Relaxed crystal structures

LaPt2In (P63/mmc), relaxed in r2SCAN:
{"group": "P6_3/mmc", "cell": {"a": 4.628, "c": 9.506}, "sites": [["La", "2c", "1/3", "2/3", 0.25], ["Pt", "4f", "1/3", "2/3", 0.5802], ["In", "2a", 0, 0, 0]]}

YPd2In (Fm-3m), relaxed in r2SCAN:
{"group": "Fm-3m", "cell": {"a": 6.751}, "sites": [["Y", "4a", 0, 0, 0], ["Pd", "8c", 0.25, 0.25, 0.25], ["In", "4b", 0.5, 0.5, 0.5]]}

Y2InAs (Cmcm), relaxed in r2SCAN:
{"group": "Cmcm", "cell": {"a": 4.266, "b": 23.339, "c": 4.263}, "sites": [["Y", "4c", 0, 0.0699, 0.25], ["Y", "4c", 0, 0.3114, 0.25], ["In", "4c", 0, 0.4579, 0.25], ["As", "4c", 0, 0.1895, 0.25]]}

La2InAs (Cmcm), relaxed in r2SCAN:
{"group": "Cmcm", "cell": {"a": 4.5, "b": 25.155, "c": 4.487}, "sites": [["La", "4c", 0, 0.0707, 0.25], ["La", "4c", 0, 0.3098, 0.25], ["In", "4c", 0, 0.4624, 0.25], ["As", "4c", 0, 0.1899, 0.25]]}

Y2InAs (Pmmn), relaxed in r2SCAN:
{"group": "Pmmn", "origin": 1, "cell": {"a": 4.21, "b": 4.289, "c": 23.426}, "sites": [["Y", "2b", 0, 0.5, 0.0511], ["In", "2b", 0, 0.5, 0.9135], ["In", "2a", 0, 0, 0.8318], ["Y", "2a", 0, 0, 0.1968], ["As", "2a", 0, 0, 0.3158], ["Y", "2a", 0, 0, 0.6831], ["Y", "2a", 0, 0, 0.4394], ["As", "2a", 0, 0, 0.5622]]}

Y2InAs (I41/amd), relaxed in r2SCAN:
{"group": "I4_1/amd", "origin": 1, "cell": {"a": 6.027, "c": 12.075}, "sites": [["Y", "8e", 0, 0, 0.267], ["In", "4a", 0, 0, 0], ["As", "4b", 0, 0, 0.5]]}

Y2InAs (R-3m), no spin, relaxed in r2SCAN:
{"group": "R-3m", "cell": {"a": 3.995, "c": 23.737}, "sites": [["As", "3a", 0, 0, 0], ["In", "3b", 0, 0, 0.5], ["Y", "6c", 0, 0, 0.2627]]}
